Relaxed structures from a DFT study of dicobalt hexacarbonyl tert-butylacetylene adsorbed on bare bixbyite In2O3(111)

They can include metastable forms and reference structures, such as a clean host or a free molecule. Learned potentials proposed many of the starting structures, and made any amorphous part.

A slab (C12Co2H10In48O78), relaxed in r2SCAN+rVV10 with the first 40 atoms held:
150
Lattice="14.3236 0 0 -7.1618 12.4046 0 0 0 32" pbc="T T F"
O -0.072 6.263 5
O 1.769 9.211 5
O -1.705 9.331 5
O 3.417 6.011 5.369
O -3.668 6.436 5.37
O 0.243 12.359 5.369
O 10.505 0.03 5.508
O 8.788 2.981 5.468
O 1.933 3.287 5.507
O 5.347 3.3 5.468
O 7.343 6.12 5.468
O 9.039 9.083 5.508
In -0.003 8.268 5.784
In 6.966 1.944 5.857
In 9.152 5.06 5.857
In 5.36 5.396 5.857
In -1.804 5.543 5.966
In 3.259 8.071 5.965
In -1.462 11.191 5.966
In 10.611 2.016 6.104
In 3.6 2.203 6.105
In 1.517 5.307 6.093
In 7.268 8.181 6.105
In -3.327 8.433 6.094
In 1.802 11.065 6.093
In 0.326 2.225 6.333
In -5.4 11.005 6.333
In 5.066 11.575 6.333
O 1.904 0.682 6.372
O 12.775 1.308 6.37
O 6.798 10.41 6.373
O 5.116 0.781 6.595
O 11.085 4.04 6.595
O 5.277 7.579 6.595
O -0.346 4.232 6.854
O 3.665 9.989 6.854
O -3.326 10.585 6.854
O 1.596 7.308 7.069
O -1.633 7.364 7.07
O 0.03 10.133 7.069
O 7.225 2.189 7.95
O 5.471 5.053 7.942
O 8.797 5.155 7.943
O 10.517 1.81 8.232
O 3.465 2.381 8.243
O 7.493 8.21 8.226
O 1.931 4.863 8.371
O -3.904 8.3 8.369
O 1.972 11.651 8.358
O 0.312 1.987 8.474
O -5.602 11.156 8.477
O 5.281 11.683 8.471
In 10.509 3.996 8.735
In 5.339 1.289 8.757
In 12.582 1.354 8.793
In 5.605 7.131 8.75
In 6.849 10.213 8.806
In 2.028 0.836 8.866
In 0.017 4.138 8.998
In 7.171 4.135 8.955
In -3.582 10.333 8.977
In 3.569 10.335 8.964
In 3.819 4.303 9.149
In 1.724 6.908 9.136
In -2.029 7.42 9.139
In 0.301 10.459 9.115
In 8.707 1.141 9.187
In 8.973 6.984 9.172
O -1.94 3.392 9.514
O -0.32 6.22 9.546
O 1.878 9.013 9.453
O -1.576 9.539 9.477
O 5.185 9.041 9.573
O -3.293 12.39 9.608
O 6.804 0.061 9.713
O 10.821 5.884 9.691
O 3.819 6.472 9.69
O 5.55 3.116 9.955
O 8.87 3.215 9.978
O 7.107 6.078 9.971
O 12.759 0.987 10.884
O 7.137 10.526 10.857
O 1.55 0.968 10.965
O -3.84 10.095 11.109
O 3.501 10.688 11.081
O 0.311 3.911 11.175
O 9.029 0.666 11.325
O 3.312 4.254 11.259
O 9.182 7.517 11.326
O 1.574 6.968 11.437
O -1.898 7.575 11.523
In 2.09 9.096 11.592
In -1.753 9.644 11.618
O 0.364 10.257 11.559
In -1.685 3.004 11.688
In 7.049 0.072 11.845
In -0.292 6.027 11.754
In 10.683 6.117 11.831
In 3.719 6.263 11.845
In 5.346 9.591 11.837
In 1.976 2.801 11.936
In -3.813 12.226 11.861
In 11.043 0.187 11.967
In 5.249 3.24 12.05
In 8.624 9.483 11.99
In 8.936 2.89 12.084
In 7.352 6.343 12.074
In 7.141 12.343 12.086
O -2.026 4.945 12.284
O 3.796 1.805 12.438
O 8.951 4.984 12.449
O 3.808 8.254 12.438
O 7 2.135 12.491
O 10.854 2.232 12.537
O 5.554 5.304 12.464
O -1.868 11.554 12.463
O 6.914 8.332 12.586
O -5.479 11.374 12.939
O 5.396 11.467 12.918
O -0.476 2.001 13.306
O 2.57 5.625 13.899
O 1.366 3.018 13.972
C 0.125 2.829 14.12
C 1.449 5.809 14.155
O -2.862 6.805 14.268
C -1.755 6.511 14.449
Co -0.081 6.226 14.883
O 10.643 3.746 15.171
C 11.786 3.769 15.214
C 0.346 7.887 15.261
O 0.62 8.993 15.39
Co -0.78 3.871 15.52
C 0.57 4.931 16.319
C -0.573 2.479 16.507
H 1.585 4.818 16.671
C -0.62 5.397 16.706
H -2.473 7.538 16.926
H -3.277 5.966 17.067
O -0.425 1.56 17.176
C -2.611 6.668 17.571
C -1.272 6.016 17.907
H -0.154 7.887 17.863
H -2.191 4.127 18.488
H -3.099 7.005 18.487
C -0.33 7.049 18.538
H 0.632 6.6 18.79
C -1.504 4.866 18.904
H -0.567 4.365 19.151
H -0.775 7.445 19.453
H -1.937 5.264 19.824

A slab (C12Co2H10In48O78), relaxed in r2SCAN+rVV10 with the first 40 atoms held:
150
Lattice="14.3236 0 0 -7.1618 12.4046 0 0 0 32" pbc="T T F"
O -0.072 6.263 5
O 1.769 9.211 5
O -1.705 9.331 5
O 3.417 6.011 5.369
O -3.668 6.436 5.37
O 0.243 12.359 5.369
O 10.505 0.03 5.508
O 8.788 2.981 5.468
O 1.933 3.287 5.507
O 5.347 3.3 5.468
O 7.343 6.12 5.468
O 9.039 9.083 5.508
In -0.003 8.268 5.784
In 6.966 1.944 5.857
In 9.152 5.06 5.857
In 5.36 5.396 5.857
In -1.804 5.543 5.966
In 3.259 8.071 5.965
In -1.462 11.191 5.966
In 10.611 2.016 6.104
In 3.6 2.203 6.105
In 1.517 5.307 6.093
In 7.268 8.181 6.105
In -3.327 8.433 6.094
In 1.802 11.065 6.093
In 0.326 2.225 6.333
In -5.4 11.005 6.333
In 5.066 11.575 6.333
O 1.904 0.682 6.372
O 12.775 1.308 6.37
O 6.798 10.41 6.373
O 5.116 0.781 6.595
O 11.085 4.04 6.595
O 5.277 7.579 6.595
O -0.346 4.232 6.854
O 3.665 9.989 6.854
O -3.326 10.585 6.854
O 1.596 7.308 7.069
O -1.633 7.364 7.07
O 0.03 10.133 7.069
O 7.229 2.196 7.958
O 5.448 5.05 7.962
O 8.802 5.143 7.957
O 10.512 1.812 8.23
O 3.472 2.387 8.238
O 7.489 8.204 8.245
O 1.931 4.871 8.375
O -3.919 8.291 8.383
O 1.98 11.638 8.383
O 0.308 1.99 8.477
O -5.595 11.143 8.476
O 5.301 11.67 8.48
In 5.37 1.303 8.735
In 10.525 3.984 8.749
In 2.045 0.833 8.788
In 12.569 1.369 8.778
In 5.6 7.128 8.759
In 6.872 10.215 8.857
In -0.001 4.145 8.973
In 7.156 4.128 8.972
In -3.596 10.319 8.974
In 3.584 10.335 8.981
In 1.742 6.914 9.118
In -2.05 7.434 9.119
In 0.297 10.451 9.121
In 8.717 1.139 9.196
In 3.793 4.287 9.195
In 8.968 6.953 9.175
O -0.308 6.285 9.496
O 1.877 8.999 9.496
O -1.594 9.538 9.509
O -3.24 12.379 9.533
O -1.932 3.401 9.573
O 5.212 9.048 9.62
O 6.825 0.063 9.725
O 10.859 5.867 9.71
O 3.804 6.468 9.729
O 5.512 3.109 9.992
O 8.868 3.211 9.994
O 7.091 6.054 9.986
O 12.662 0.964 10.83
O 1.643 0.861 10.879
O 7.238 10.538 10.953
O 0.337 4.028 11.099
O -3.9 10.174 11.143
O 3.502 10.674 11.115
O 3.232 4.221 11.345
O 9.208 7.425 11.313
O 9.048 0.682 11.356
In -0.327 6.047 11.631
O 1.544 6.956 11.596
O -1.931 7.579 11.587
In 2.083 9.094 11.636
In -1.782 9.652 11.644
O 0.349 10.254 11.601
In -3.71 12.33 11.687
In -1.556 2.98 11.816
In 10.722 6.037 11.846
In 7.073 0.072 11.858
In 3.693 6.246 11.865
In 5.356 9.581 11.866
In 14.243 0.043 11.978
In 11.04 0.185 11.994
In 1.801 2.741 11.988
In 8.657 9.33 12.011
In 8.957 2.86 12.096
In 5.18 3.214 12.096
In 7.34 6.267 12.087
O -1.88 11.586 12.434
O 6.976 2.136 12.477
O 8.974 4.948 12.492
O -1.93 4.976 12.453
O 5.515 5.274 12.501
O 3.805 8.236 12.466
O 6.888 8.261 12.543
O 3.667 1.833 12.56
O 10.906 2.244 12.593
O 0.04 1.974 12.888
O 5.433 11.468 12.928
O -5.378 11.63 13.133
O -4.906 9.697 14.068
C -4.98 10.945 14.187
H 0.461 1.161 14.58
O 2.441 3.714 14.826
O 5.25 0.6 15.084
C 4.189 0.19 15.204
H 6.319 10.537 15.418
C 0.948 0.747 15.461
C 2.335 2.927 15.661
Co -4.565 11.97 15.714
H 12.521 0.269 16.323
H 7.548 9.639 16.331
C 6.668 10.278 16.422
C -6.307 12.313 16.476
C -4.088 10.564 16.676
Co 2.001 1.627 16.814
H 5.882 9.711 16.925
C 6.977 11.546 17.237
C 12.87 0.001 17.322
O -3.771 9.63 17.255
C 3.402 1.221 17.815
H 4.918 11.845 17.827
H 13.045 0.918 17.886
C 0.997 2.424 18.017
O 4.314 1.007 18.475
H -5.972 10.552 18.601
C 7.457 11.175 18.638
O 0.376 2.975 18.805
H 6.678 10.617 19.162
H -6.637 12.07 19.22

A slab (C12Co2H10In48O78), relaxed in r2SCAN+rVV10 with the first 40 atoms held:
150
Lattice="14.3236 0 0 -7.1618 12.4046 0 0 0 32" pbc="T T F"
O -0.072 6.263 5
O 1.769 9.211 5
O -1.705 9.331 5
O 3.417 6.011 5.369
O -3.668 6.436 5.37
O 0.243 12.359 5.369
O 10.505 0.03 5.508
O 8.788 2.981 5.468
O 1.933 3.287 5.507
O 5.347 3.3 5.468
O 7.343 6.12 5.468
O 9.039 9.083 5.508
In -0.003 8.268 5.784
In 6.966 1.944 5.857
In 9.152 5.06 5.857
In 5.36 5.396 5.857
In -1.804 5.543 5.966
In 3.259 8.071 5.965
In -1.462 11.191 5.966
In 10.611 2.016 6.104
In 3.6 2.203 6.105
In 1.517 5.307 6.093
In 7.268 8.181 6.105
In -3.327 8.433 6.094
In 1.802 11.065 6.093
In 0.326 2.225 6.333
In -5.4 11.005 6.333
In 5.066 11.575 6.333
O 1.904 0.682 6.372
O 12.775 1.308 6.37
O 6.798 10.41 6.373
O 5.116 0.781 6.595
O 11.085 4.04 6.595
O 5.277 7.579 6.595
O -0.346 4.232 6.854
O 3.665 9.989 6.854
O -3.326 10.585 6.854
O 1.596 7.308 7.069
O -1.633 7.364 7.07
O 0.03 10.133 7.069
O 5.471 5.054 7.944
O 8.803 5.164 7.95
O 7.221 2.189 7.952
O 10.521 1.81 8.235
O 3.464 2.382 8.246
O 7.495 8.209 8.228
O 1.93 4.862 8.379
O -3.905 8.299 8.373
O 1.972 11.642 8.366
O 0.308 1.987 8.475
O -5.601 11.152 8.479
O 5.28 11.683 8.479
In 10.511 4.003 8.738
In 5.61 7.134 8.745
In 5.339 1.288 8.758
In 12.581 1.356 8.801
In 6.849 10.211 8.804
In 2.028 0.831 8.854
In 0.01 4.134 8.985
In 7.172 4.138 8.954
In -3.581 10.331 8.979
In 3.569 10.33 8.968
In 3.823 4.303 9.146
In 1.729 6.908 9.129
In -2.036 7.421 9.133
In 0.298 10.453 9.117
In 8.707 1.138 9.18
In 8.975 6.985 9.185
O -1.944 3.4 9.529
O -0.314 6.233 9.532
O 1.873 9.002 9.474
O -1.575 9.527 9.492
O 5.184 9.039 9.579
O -3.293 12.388 9.608
O 6.805 0.059 9.715
O 10.836 5.887 9.718
O 3.815 6.48 9.684
O 5.546 3.122 9.961
O 8.867 3.21 9.967
O 7.097 6.078 9.975
O 12.772 1.006 10.902
O 7.138 10.519 10.858
O 1.543 0.965 10.956
O -3.836 10.093 11.114
O 3.501 10.684 11.089
O 0.297 3.912 11.158
O 9.032 0.673 11.329
O 3.309 4.277 11.273
O 9.181 7.52 11.326
O 1.577 6.944 11.503
O -1.878 7.573 11.584
In 2.085 9.092 11.609
In -1.753 9.644 11.635
O 0.366 10.259 11.576
In -1.68 3.026 11.706
In -0.297 6.017 11.708
In 7.049 0.072 11.846
In 3.726 6.281 11.822
In 5.348 9.593 11.84
In 1.972 2.806 11.893
In 10.694 6.133 11.867
In -3.811 12.226 11.856
In 11.046 0.192 11.962
In 8.629 9.48 11.997
In 8.929 2.887 12.066
In 5.251 3.243 12.056
In 7.352 6.347 12.076
In 7.143 12.332 12.072
O 3.789 1.811 12.415
O -1.999 4.968 12.364
O 8.943 4.978 12.419
O 6.997 2.134 12.502
O 10.861 2.246 12.532
O 5.54 5.312 12.482
O 3.809 8.253 12.452
O -1.869 11.559 12.469
O 6.912 8.333 12.593
O -5.479 11.38 12.936
O 5.396 11.475 12.922
O -0.445 2.031 13.375
O 1.426 3.085 13.926
O 0.244 5.722 14.073
C 0.237 2.766 14.197
O -3.578 6.817 14.282
H 10.231 3.75 14.36
C -0.407 5.219 14.929
H 11.357 1.461 14.971
C -2.881 6.205 14.99
H 8.772 3.035 15.1
C 9.671 3.634 15.288
H 9.348 4.621 15.622
H 9.83 1.002 15.754
C 10.795 1.496 15.905
Co -0.434 3.415 15.918
Co -1.763 5.455 16.064
C -0.464 1.718 16.339
C 10.544 2.948 16.336
C 11.845 3.691 16.505
O 13.95 0.612 16.611
H 11.335 0.939 16.67
C 1.136 3.812 16.686
C -1.172 6.793 17.051
O 2.122 4.04 17.211
C -1.621 4.071 17.438
H 8.858 2.474 17.608
C 9.83 2.965 17.697
O -0.843 7.683 17.691
H 9.666 3.989 18.035
H 10.415 2.438 18.452
H -1.466 4.059 18.504

A slab (C12Co2H10In48O78), relaxed in r2SCAN+rVV10 with the first 40 atoms held:
150
Lattice="14.3236 0 0 -7.1618 12.4046 0 0 0 32" pbc="T T F"
O -0.072 6.263 5
O 1.769 9.211 5
O -1.705 9.331 5
O 3.417 6.011 5.369
O -3.668 6.436 5.37
O 0.243 12.359 5.369
O 10.505 0.03 5.508
O 8.788 2.981 5.468
O 1.933 3.287 5.507
O 5.347 3.3 5.468
O 7.343 6.12 5.468
O 9.039 9.083 5.508
In -0.003 8.268 5.784
In 6.966 1.944 5.857
In 9.152 5.06 5.857
In 5.36 5.396 5.857
In -1.804 5.543 5.966
In 3.259 8.071 5.965
In -1.462 11.191 5.966
In 10.611 2.016 6.104
In 3.6 2.203 6.105
In 1.517 5.307 6.093
In 7.268 8.181 6.105
In -3.327 8.433 6.094
In 1.802 11.065 6.093
In 0.326 2.225 6.333
In -5.4 11.005 6.333
In 5.066 11.575 6.333
O 1.904 0.682 6.372
O 12.775 1.308 6.37
O 6.798 10.41 6.373
O 5.116 0.781 6.595
O 11.085 4.04 6.595
O 5.277 7.579 6.595
O -0.346 4.232 6.854
O 3.665 9.989 6.854
O -3.326 10.585 6.854
O 1.596 7.308 7.069
O -1.633 7.364 7.07
O 0.03 10.133 7.069
O 7.217 2.198 7.959
O 5.457 5.051 7.959
O 8.808 5.155 7.961
O 10.516 1.815 8.234
O 3.472 2.384 8.233
O 7.491 8.2 8.236
O 1.932 4.865 8.367
O -3.917 8.293 8.372
O 1.976 11.646 8.37
O 0.306 1.984 8.466
O -5.598 11.141 8.468
O 5.285 11.678 8.467
In 2.046 0.827 8.832
In 5.35 1.289 8.757
In 12.579 1.359 8.828
In 10.528 3.99 8.758
In 5.604 7.124 8.754
In 6.855 10.215 8.832
In 0.001 4.128 8.971
In 7.161 4.135 8.976
In -3.587 10.335 8.974
In 3.582 10.341 8.967
In 1.736 6.906 9.115
In -2.054 7.438 9.121
In 0.302 10.46 9.12
In 8.716 1.144 9.195
In 3.792 4.278 9.189
In 8.971 6.978 9.204
O -0.316 6.275 9.474
O 1.881 8.996 9.464
O -1.573 9.53 9.478
O -1.935 3.398 9.577
O 5.181 9.029 9.58
O -3.252 12.377 9.578
O 6.829 0.07 9.722
O 10.844 5.881 9.73
O 3.802 6.453 9.708
O 5.511 3.118 9.988
O 8.866 3.216 9.989
O 7.099 6.071 9.995
O 1.629 0.913 10.881
O 12.716 0.953 10.878
O 7.133 10.533 10.884
O 0.346 4.027 11.087
O -3.845 10.091 11.093
O 3.5 10.688 11.089
O 9.044 0.69 11.355
O 3.234 4.223 11.351
O 9.199 7.49 11.365
In -0.329 6.028 11.603
O 1.544 6.963 11.559
O -1.902 7.581 11.582
In 2.105 9.11 11.586
In -1.774 9.665 11.61
O 0.359 10.26 11.561
In -1.524 2.954 11.846
In 3.704 6.245 11.832
In 5.364 9.606 11.848
In -3.843 12.244 11.849
In 7.057 0.089 11.859
In 10.716 6.071 11.87
In 11.055 0.197 11.992
In 1.794 2.731 12.002
In 8.63 9.482 12.007
In 8.957 2.872 12.09
In 5.163 3.209 12.089
In 7.353 6.326 12.097
In 14.318 -0.001 12.158
O -1.931 4.968 12.434
O 3.817 8.235 12.429
O -1.888 11.59 12.438
O 6.971 2.156 12.477
O 8.966 4.965 12.48
O 5.525 5.292 12.49
O 3.659 1.835 12.596
O 10.901 2.257 12.59
O 6.915 8.316 12.603
O -5.469 11.356 12.95
O 0.056 1.998 12.95
O 5.382 11.455 12.957
H 0.363 8.257 13.28
C 0.228 8.286 14.35
O 0.922 4.79 14.403
O -3.438 9.499 14.378
H 2.959 9.676 14.352
O 0.355 11.914 14.5
O -3.242 6.497 14.623
H 3.09 7.133 14.598
C -2.396 9.522 14.848
C 0.335 5.628 14.917
C -0.105 10.958 14.939
C -2.168 6.653 14.993
C 2.946 9.747 15.443
C 0.898 8.369 15.513
Co -0.75 9.452 15.536
Co -0.525 7.001 15.58
C 3.085 7.257 15.683
H 2.44 10.665 15.744
H 3.986 9.815 15.767
H 4.121 7.372 16.006
C 2.284 8.511 16.072
H 2.671 6.365 16.157
C -0.576 6.663 17.337
C -0.96 9.753 17.288
C 2.273 8.663 17.591
H 1.729 9.559 17.894
H 3.297 8.753 17.958
H 1.816 7.798 18.074
O -1.094 9.935 18.405
O -0.611 6.446 18.455

A slab (C12Co2H10In48O78), relaxed in r2SCAN+rVV10 with the first 40 atoms held:
150
Lattice="14.3236 0 0 -7.1618 12.4046 0 0 0 32" pbc="T T F"
O -0.072 6.263 5
O 1.769 9.211 5
O -1.705 9.331 5
O 3.417 6.011 5.369
O -3.668 6.436 5.37
O 0.243 12.359 5.369
O 10.505 0.03 5.508
O 8.788 2.981 5.468
O 1.933 3.287 5.507
O 5.347 3.3 5.468
O 7.343 6.12 5.468
O 9.039 9.083 5.508
In -0.003 8.268 5.784
In 6.966 1.944 5.857
In 9.152 5.06 5.857
In 5.36 5.396 5.857
In -1.804 5.543 5.966
In 3.259 8.071 5.965
In -1.462 11.191 5.966
In 10.611 2.016 6.104
In 3.6 2.203 6.105
In 1.517 5.307 6.093
In 7.268 8.181 6.105
In -3.327 8.433 6.094
In 1.802 11.065 6.093
In 0.326 2.225 6.333
In -5.4 11.005 6.333
In 5.066 11.575 6.333
O 1.904 0.682 6.372
O 12.775 1.308 6.37
O 6.798 10.41 6.373
O 5.116 0.781 6.595
O 11.085 4.04 6.595
O 5.277 7.579 6.595
O -0.346 4.232 6.854
O 3.665 9.989 6.854
O -3.326 10.585 6.854
O 1.596 7.308 7.069
O -1.633 7.364 7.07
O 0.03 10.133 7.069
O 7.234 2.204 7.957
O 5.445 5.038 7.964
O 8.802 5.153 7.962
O 10.502 1.82 8.232
O 3.478 2.389 8.241
O 7.487 8.2 8.25
O 1.931 4.873 8.39
O -3.915 8.295 8.402
O 1.981 11.637 8.411
O 0.305 1.978 8.496
O -5.605 11.145 8.503
O 5.298 11.666 8.489
In 5.382 1.311 8.721
In 12.553 1.381 8.736
In 10.522 3.996 8.746
In 5.596 7.096 8.736
In 2.062 0.841 8.756
In 6.86 10.202 8.792
In 0.009 4.145 8.981
In 7.159 4.133 8.974
In -3.593 10.315 8.973
In 3.577 10.346 8.983
In 1.751 6.925 9.12
In -2.042 7.426 9.121
In 0.286 10.454 9.126
In 8.7 1.152 9.183
In 3.793 4.282 9.202
In 8.97 6.952 9.18
O -0.298 6.281 9.529
O 1.901 9.018 9.543
O -3.228 12.374 9.503
O -1.93 3.4 9.576
O 5.201 9.026 9.579
O -1.606 9.536 9.551
O 6.811 0.062 9.737
O 10.862 5.87 9.731
O 3.806 6.466 9.75
O 5.522 3.107 9.998
O 8.867 3.226 10.002
O 7.09 6.062 9.999
O 12.602 0.948 10.805
O 1.702 0.873 10.892
O 7.133 10.52 10.985
O 0.323 3.978 11.137
O -3.956 10.253 11.187
O 3.643 10.671 11.214
O 9.019 0.689 11.322
O 3.237 4.202 11.349
O 9.209 7.442 11.324
O 1.546 6.948 11.63
O -1.936 7.579 11.631
O 0.37 10.267 11.624
In -3.606 12.363 11.631
In 14.271 0.082 11.728
In -0.32 6.042 11.665
In 2.077 9.087 11.684
In 5.348 9.39 11.735
In -1.764 9.64 11.688
In -1.597 3.006 11.787
In 7.074 0.072 11.877
In 10.73 6.051 11.869
In 3.667 6.211 11.885
In 10.947 0.241 11.968
In 8.642 9.329 11.986
In 1.824 2.771 12.064
In 8.931 2.896 12.105
In 5.203 3.215 12.101
In 7.339 6.245 12.099
O 3.704 1.811 12.535
O 6.985 2.132 12.505
O -1.926 4.975 12.481
O 8.982 4.97 12.524
O 5.511 5.275 12.519
O 3.798 8.204 12.492
O -1.862 11.569 12.468
O 10.886 2.271 12.569
O 6.898 8.255 12.57
O -0.023 1.905 12.895
O 5.494 11.794 13.118
O -6.158 11.986 13.675
O -5.102 10.047 13.94
C 12.665 0.042 14.326
O 2.038 3.235 14.414
C -5.65 11.064 14.462
Co 0.019 0.962 14.668
O 11.646 0.086 14.971
C 1.837 2.213 14.995
O 4.913 0.481 15.465
H 8.222 8.521 15.52
C -0.865 2.121 15.588
C 3.798 0.633 15.681
H -3.674 9.542 15.771
C -5.831 11.267 15.888
Co 2.109 0.903 16.086
O -1.44 2.877 16.215
C -6.753 12.307 16.174
C 8.001 8.902 16.517
H 6.936 9.142 16.562
C -3.98 9.794 16.786
C -5.473 10.138 16.864
H -3.376 10.636 17.13
H 6.981 12.292 17.083
H 8.2 8.106 17.238
H -3.767 8.939 17.431
C 2.094 1.535 17.726
C -5.791 10.537 18.307
H 7.465 10.696 18.464
H -5.256 11.441 18.6
O 2.139 2.023 18.763
H -5.479 9.731 18.974

A slab (C12Co2H10In48O78), relaxed in r2SCAN+rVV10 with the first 40 atoms held:
150
Lattice="14.3236 0 0 -7.1618 12.4046 0 0 0 32" pbc="T T F"
O -0.072 6.263 5
O 1.769 9.211 5
O -1.705 9.331 5
O 3.417 6.011 5.369
O -3.668 6.436 5.37
O 0.243 12.359 5.369
O 10.505 0.03 5.508
O 8.788 2.981 5.468
O 1.933 3.287 5.507
O 5.347 3.3 5.468
O 7.343 6.12 5.468
O 9.039 9.083 5.508
In -0.003 8.268 5.784
In 6.966 1.944 5.857
In 9.152 5.06 5.857
In 5.36 5.396 5.857
In -1.804 5.543 5.966
In 3.259 8.071 5.965
In -1.462 11.191 5.966
In 10.611 2.016 6.104
In 3.6 2.203 6.105
In 1.517 5.307 6.093
In 7.268 8.181 6.105
In -3.327 8.433 6.094
In 1.802 11.065 6.093
In 0.326 2.225 6.333
In -5.4 11.005 6.333
In 5.066 11.575 6.333
O 1.904 0.682 6.372
O 12.775 1.308 6.37
O 6.798 10.41 6.373
O 5.116 0.781 6.595
O 11.085 4.04 6.595
O 5.277 7.579 6.595
O -0.346 4.232 6.854
O 3.665 9.989 6.854
O -3.326 10.585 6.854
O 1.596 7.308 7.069
O -1.633 7.364 7.07
O 0.03 10.133 7.069
O 7.229 2.195 7.96
O 5.447 5.048 7.963
O 8.801 5.141 7.958
O 10.512 1.813 8.232
O 3.472 2.385 8.241
O 7.489 8.204 8.247
O 1.931 4.872 8.378
O -3.918 8.293 8.388
O 1.978 11.638 8.386
O 0.309 1.99 8.481
O -5.594 11.142 8.478
O 5.301 11.67 8.483
In 5.371 1.302 8.733
In 10.524 3.983 8.748
In 2.045 0.831 8.783
In 12.569 1.37 8.775
In 5.599 7.128 8.758
In 6.871 10.215 8.85
In -0.004 4.148 8.97
In 7.155 4.127 8.973
In -3.594 10.32 8.974
In 3.582 10.335 8.98
In 1.743 6.916 9.117
In -2.05 7.434 9.119
In 0.295 10.452 9.119
In 8.717 1.139 9.196
In 3.794 4.288 9.193
In 8.968 6.948 9.17
O -0.307 6.288 9.502
O 1.875 9 9.503
O -1.596 9.539 9.517
O -3.24 12.38 9.537
O -1.934 3.401 9.576
O 5.214 9.05 9.623
O 6.823 0.062 9.73
O 10.862 5.866 9.71
O 3.804 6.47 9.732
O 5.511 3.105 9.996
O 8.867 3.212 9.998
O 7.088 6.052 9.988
O 12.664 0.968 10.832
O 1.646 0.853 10.882
O 7.239 10.543 10.954
O 0.333 4.026 11.098
O 3.503 10.676 11.117
O -3.904 10.181 11.151
O 3.233 4.22 11.346
O 9.207 7.417 11.307
O 9.047 0.685 11.357
In -0.326 6.05 11.636
O 1.546 6.956 11.607
O -1.934 7.58 11.596
In 2.082 9.095 11.641
O 0.347 10.257 11.614
In -1.781 9.652 11.651
In -3.701 12.336 11.686
In -1.559 2.983 11.816
In 10.723 6.032 11.846
In 7.073 0.069 11.861
In 3.693 6.25 11.865
In 5.354 9.58 11.86
In 14.24 0.046 11.972
In 11.038 0.187 11.992
In 1.799 2.739 11.966
In 8.655 9.318 11.983
In 8.955 2.859 12.099
In 5.179 3.212 12.098
In 7.338 6.263 12.086
O -1.884 11.588 12.45
O 6.973 2.131 12.492
O 8.974 4.947 12.501
O -1.926 4.975 12.462
O 5.511 5.274 12.511
O 3.807 8.239 12.474
O 6.89 8.261 12.541
O 3.656 1.837 12.583
O 10.907 2.242 12.601
O 0.047 1.975 12.897
O 5.436 11.47 12.931
O -5.375 11.637 13.166
O -4.932 9.673 14.056
C -5.027 10.916 14.196
H 0.466 1.224 14.561
H 6.226 10.392 15.027
O 5.114 0.463 15.206
O 2.403 3.771 15.209
C 4.055 0.061 15.354
C 0.854 0.721 15.451
H 12.323 0.099 15.807
Co -4.725 11.859 15.809
C 2.206 2.919 15.949
H 7.338 9.485 16.076
C 6.453 10.123 16.061
C -6.539 12.153 16.309
H 5.611 9.553 16.46
C -4.328 10.396 16.729
C 5.387 12.251 16.845
Co 1.831 1.478 16.933
C 6.653 11.386 16.918
O -4.065 9.448 17.307
H 4.541 11.701 17.263
H 12.665 0.771 17.413
C 3.232 1.023 17.921
C 0.742 2.158 18.169
H 7.852 10.381 18.43
C 6.955 10.997 18.365
O 4.143 0.811 18.581
H 6.119 10.426 18.773
O 0.043 2.606 18.953
H 7.1 11.882 18.989
